Relaxed surfaces of CrVO4 (Cmcm)

Miller indices refer to the conventional cell with roughly a = 5.6 Å, b = 8.2 Å, c = 6.0 Å. A slab's termination, or an adsorbate's site, needn't be the most stable one. Unless it was free, the lattice is the bulk crystal's, which may come from another functional.

A (112) slab (6 Cr, 24 O and 6 V atoms), relaxed in r2SCAN:
36
Lattice="4.9725 0 0 -1.2629 10.999 0 0 0 21.0566" pbc="T T F"
O 0.058 1.547 6.6
O 3.08 3.877 7.201
O 3.422 6.637 7.42
V 4.498 2.982 7.482
O -0.61 9.352 7.591
O 0.645 4.153 7.914
Cr 4.893 0.172 8.001
Cr 2.11 5.398 8.038
V -0.654 7.781 8.312
O 0.975 7.02 8.707
O 2.099 10.26 8.675
O 4.168 1.884 8.834
O 0.894 0.093 9.684
O 3.452 7.918 9.733
O 2.487 5.289 9.936
O 1.588 2.69 10.089
V 1.264 10.459 10.105
Cr 0 1.629 10.528
Cr 1.855 7.129 10.528
O 3.385 0.568 10.967
V 2.445 3.799 10.952
O 1.222 8.968 11.12
O 0.258 6.339 11.324
O 4.079 3.165 11.373
O 0.805 1.374 12.222
O 2.735 7.237 12.349
O 1.61 3.997 12.382
V -0.608 6.476 12.745
Cr 1.6 8.859 13.018
Cr 0.08 3.086 13.055
O 3.065 10.104 13.142
O 4.32 4.905 13.465
V 0.475 0.276 13.575
O 0.288 7.62 13.637
O 0.629 10.38 13.856
O -0.058 1.711 14.457

A (112) slab with OH added as an adsorbate (6 Cr, 1 H, 25 O and 6 V atoms, net moment 1 μB), relaxed in r2SCAN with the first 19 atoms held:
38
Lattice="4.9725 0 0 -1.2629 10.999 0 0 0 21.0566" pbc="T T F"
O 0.058 1.547 5.35
O 3.08 3.877 5.951
V 4.498 2.982 6.232
O 3.422 6.637 6.17
O -0.61 9.352 6.341
O 0.645 4.153 6.664
Cr 4.893 0.172 6.751
Cr 2.11 5.398 6.788
V -0.654 7.781 7.062
O 2.099 10.26 7.425
O 0.975 7.02 7.457
O 4.168 1.884 7.584
O 0.894 0.093 8.434
O 3.452 7.918 8.483
O 2.487 5.289 8.686
O 1.588 2.69 8.839
V 1.264 10.459 8.855
Cr 0 1.629 9.278
Cr 1.855 7.129 9.278
O 3.358 0.59 9.713
V 2.483 3.798 9.659
O 1.214 8.926 9.797
O 4.105 3.234 10.009
O 0.245 6.332 9.997
O 1.699 4.071 11.134
O 2.729 7.123 11.056
O 0.488 1.562 11.213
V -0.611 6.501 11.407
O 3.28 9.771 11.458
Cr 1.695 8.823 11.66
Cr 0.209 3.329 11.875
O 4.26 4.847 12.114
V -0.755 10.967 12.246
O 0.269 7.579 12.317
O 0.843 10.293 12.364
O 0.902 3.109 13.45
H 1.773 3.494 13.623
O 4.901 0.291 13.684

A (112) slab with OH added as an adsorbate (6 Cr, 1 H, 25 O and 6 V atoms, net moment 1 μB), relaxed in r2SCAN with the first 19 atoms held:
38
Lattice="4.9725 0 0 -1.2629 10.999 0 0 0 21.0566" pbc="T T F"
O 0.058 1.547 5.35
O 3.08 3.877 5.951
V 4.498 2.982 6.232
O 3.422 6.637 6.17
O -0.61 9.352 6.341
O 0.645 4.153 6.664
Cr 4.893 0.172 6.751
Cr 2.11 5.398 6.788
V -0.654 7.781 7.062
O 2.099 10.26 7.425
O 0.975 7.02 7.457
O 4.168 1.884 7.584
O 0.894 0.093 8.434
O 3.452 7.918 8.483
O 2.487 5.289 8.686
O 1.588 2.69 8.839
V 1.264 10.459 8.855
Cr 0 1.629 9.278
Cr 1.855 7.129 9.278
O 3.381 0.589 9.705
V 2.442 3.804 9.694
O 1.26 8.985 9.888
O 4.08 3.176 10.119
O 0.242 6.329 10.055
O 0.829 1.416 10.97
O 1.607 4.022 11.127
O 2.717 7.207 11.061
V -0.633 6.483 11.461
Cr 0.07 3.144 11.787
O 3.063 10.201 11.795
Cr 1.646 8.882 11.971
O 4.309 4.905 12.218
V 0.48 0.309 12.288
O 0.24 7.641 12.337
O 0.65 10.332 12.522
O -0.075 1.675 13.205
O 2.395 8.389 13.479
H 1.87 7.658 13.844

A (112) slab (6 Cr, 24 O and 6 V atoms), relaxed in r2SCAN with the first 19 atoms held:
36
Lattice="4.9725 0 0 -1.2629 10.999 0 0 0 21.0566" pbc="T T F"
O 0.058 1.547 5.35
O 3.08 3.877 5.951
V 4.498 2.982 6.232
O 3.422 6.637 6.17
O -0.61 9.352 6.341
O 0.645 4.153 6.664
Cr 4.893 0.172 6.751
Cr 2.11 5.398 6.788
V -0.654 7.781 7.062
O 2.099 10.26 7.425
O 0.975 7.02 7.457
O 4.168 1.884 7.584
O 0.894 0.093 8.434
O 3.452 7.918 8.483
O 2.487 5.289 8.686
O 1.588 2.69 8.839
V 1.264 10.459 8.855
Cr 0 1.629 9.278
Cr 1.855 7.129 9.278
O 3.361 0.596 9.71
V 2.437 3.821 9.667
O 1.228 8.941 9.805
O 4.1 3.259 9.992
O 0.263 6.323 10.033
O 2.735 7.156 11.056
O 0.548 1.536 11.159
O 1.674 4.042 11.154
V -0.599 6.543 11.449
Cr 0.03 3.366 11.634
O 3.29 9.816 11.563
Cr 1.705 8.856 11.682
O 4.295 4.958 12.231
V 0.555 0.04 12.264
O 0.275 7.654 12.33
O 0.871 10.338 12.403
O 0.03 0.588 13.668

A (112) slab (6 Cr, 24 O and 6 V atoms), relaxed in HSE06+D4 with the first 19 atoms held:
36
Lattice="4.9725 0 0 -1.2629 10.999 0 0 0 21.0566" pbc="T T F"
O 0.058 1.547 5.35
O 3.08 3.877 5.951
V 4.498 2.982 6.232
O 3.422 6.637 6.17
O -0.61 9.352 6.341
O 0.645 4.153 6.664
Cr 4.893 0.172 6.751
Cr 2.11 5.398 6.788
V -0.654 7.781 7.062
O 2.099 10.26 7.425
O 0.975 7.02 7.457
O 4.168 1.884 7.584
O 0.894 0.093 8.434
O 3.452 7.918 8.483
O 2.487 5.289 8.686
O 1.588 2.69 8.839
V 1.264 10.459 8.855
Cr 0 1.629 9.278
Cr 1.855 7.129 9.278
O 3.366 0.556 9.704
V 2.44 3.796 9.677
O 1.23 8.982 9.855
O 4.059 3.164 10.108
O 0.243 6.351 10.069
O 0.788 1.394 10.974
O 1.612 4.003 11.083
O 2.737 7.253 11.089
V -0.61 6.49 11.473
Cr 0.074 3.092 11.785
Cr 1.603 8.865 11.75
O 3.056 10.138 11.887
O 4.324 4.935 12.182
V 0.468 0.287 12.308
O 0.28 7.625 12.352
O 0.606 10.395 12.57
O -0.052 1.695 13.196

A (112) slab with OH added as an adsorbate (6 Cr, 1 H, 25 O and 6 V atoms, net moment 1 μB), relaxed in HSE06+D4 with the first 19 atoms held:
38
Lattice="4.9725 0 0 -1.2629 10.999 0 0 0 21.0566" pbc="T T F"
O 0.058 1.547 5.35
O 3.08 3.877 5.951
V 4.498 2.982 6.232
O 3.422 6.637 6.17
O -0.61 9.352 6.341
O 0.645 4.153 6.664
Cr 4.893 0.172 6.751
Cr 2.11 5.398 6.788
V -0.654 7.781 7.062
O 2.099 10.26 7.425
O 0.975 7.02 7.457
O 4.168 1.884 7.584
O 0.894 0.093 8.434
O 3.452 7.918 8.483
O 2.487 5.289 8.686
O 1.588 2.69 8.839
V 1.264 10.459 8.855
Cr 0 1.629 9.278
Cr 1.855 7.129 9.278
V 2.476 3.797 9.635
O 3.34 0.579 9.697
O 1.228 8.939 9.784
O 4.079 3.234 9.991
O 0.231 6.346 9.997
O 2.738 7.144 11.049
O 1.694 4.075 11.089
O 0.47 1.582 11.207
V -0.615 6.517 11.388
O 3.281 9.803 11.456
Cr 1.704 8.842 11.649
Cr 0.202 3.35 11.841
O 4.264 4.863 12.075
V -0.752 10.985 12.229
O 0.26 7.577 12.288
O 0.831 10.318 12.323
O 0.904 3.151 13.398
H 1.76 3.56 13.57
O 4.924 0.3 13.659
